Relaxed point defects in PdCd (Pm-3m)

Each is one defect in a periodic cell, named by the atoms that it adds and removes. Nearby atoms may have rearranged, and its site needn't be the most stable one. Unless it was free, the lattice is the bulk crystal's, which may come from another functional.

One Pd vacancy (Cd27Pd26), relaxed in r2SCAN:
53
Lattice="9.7093 0 0 0 9.7093 0 0 0 9.7093" pbc="T T T"
Pd 3.268 0 0
Pd 6.441 0 0
Pd 3.214 3.214 0
Pd 6.495 3.214 0
Pd 0 3.268 0
Pd 0 6.441 0
Pd 3.214 6.495 0
Pd 6.495 6.495 0
Cd 1.569 1.569 1.569
Cd 4.855 1.626 1.626
Cd 8.14 1.569 1.569
Cd 1.626 4.855 1.626
Cd 4.855 4.855 1.6
Cd 8.084 4.855 1.626
Cd 1.569 8.14 1.569
Cd 4.855 8.084 1.626
Cd 8.14 8.14 1.569
Pd 3.214 0 3.214
Pd 6.495 0 3.214
Pd 0 3.214 3.214
Pd 3.233 3.233 3.233
Pd 6.476 3.233 3.233
Pd 0 6.495 3.214
Pd 3.233 6.476 3.233
Pd 6.476 6.476 3.233
Pd 0 0 3.268
Cd 1.626 1.626 4.855
Cd 4.855 1.6 4.855
Cd 8.084 1.626 4.855
Cd 1.6 4.855 4.855
Cd 4.855 4.855 4.855
Cd 8.109 4.855 4.855
Cd 1.626 8.084 4.855
Cd 4.855 8.109 4.855
Cd 8.084 8.084 4.855
Pd 0 0 6.441
Pd 3.214 0 6.495
Pd 6.495 0 6.495
Pd 0 3.214 6.495
Pd 3.233 3.233 6.476
Pd 6.476 3.233 6.476
Pd 0 6.495 6.495
Pd 3.233 6.476 6.476
Pd 6.476 6.476 6.476
Cd 1.569 1.569 8.14
Cd 4.855 1.626 8.084
Cd 8.14 1.569 8.14
Cd 1.626 4.855 8.084
Cd 4.855 4.855 8.109
Cd 8.084 4.855 8.084
Cd 1.569 8.14 8.14
Cd 4.855 8.084 8.084
Cd 8.14 8.14 8.14

One Cd vacancy (Cd26Pd27), relaxed in r2SCAN:
53
Lattice="9.7093 0 0 0 9.7093 0 0 0 9.7093" pbc="T T T"
Pd 0.028 0.028 0.028
Pd 3.209 0.028 0.028
Pd 6.473 0.013 0.013
Pd 0.028 3.209 0.028
Pd 3.209 3.209 0.028
Pd 6.473 3.223 0.013
Pd 0.013 6.473 0.013
Pd 3.223 6.473 0.013
Cd 4.816 1.618 1.618
Cd 8.129 1.618 1.618
Cd 1.618 4.816 1.618
Cd 4.848 4.848 1.618
Cd 8.098 4.848 1.618
Cd 1.618 8.129 1.618
Cd 4.848 8.098 1.618
Cd 8.098 8.098 1.618
Pd 0.028 0.028 3.209
Pd 3.209 0.028 3.209
Pd 6.473 0.013 3.223
Pd 0.028 3.209 3.209
Pd 3.209 3.209 3.209
Pd 6.473 3.223 3.223
Pd 0.013 6.473 3.223
Pd 3.223 6.473 3.223
Pd 6.473 6.473 3.237
Cd 1.618 1.618 4.816
Cd 4.848 1.618 4.848
Cd 8.098 1.618 4.848
Cd 1.618 4.848 4.848
Cd 4.843 4.843 4.843
Cd 8.103 4.843 4.843
Cd 1.618 8.098 4.848
Cd 4.843 8.103 4.843
Cd 8.103 8.103 4.843
Pd 0.013 0.013 6.473
Pd 3.223 0.013 6.473
Pd 0.013 3.223 6.473
Pd 3.223 3.223 6.473
Pd 6.473 3.237 6.473
Pd 3.237 6.473 6.473
Pd 6.473 6.473 6.473
Pd 9.708 6.473 6.473
Pd 6.473 9.708 6.473
Cd 1.618 1.618 8.129
Cd 4.848 1.618 8.098
Cd 8.098 1.618 8.098
Cd 1.618 4.848 8.098
Cd 4.843 4.843 8.103
Cd 8.103 4.843 8.103
Cd 1.618 8.098 8.098
Cd 4.843 8.103 8.103
Cd 8.103 8.103 8.103
Pd 6.473 6.473 9.708
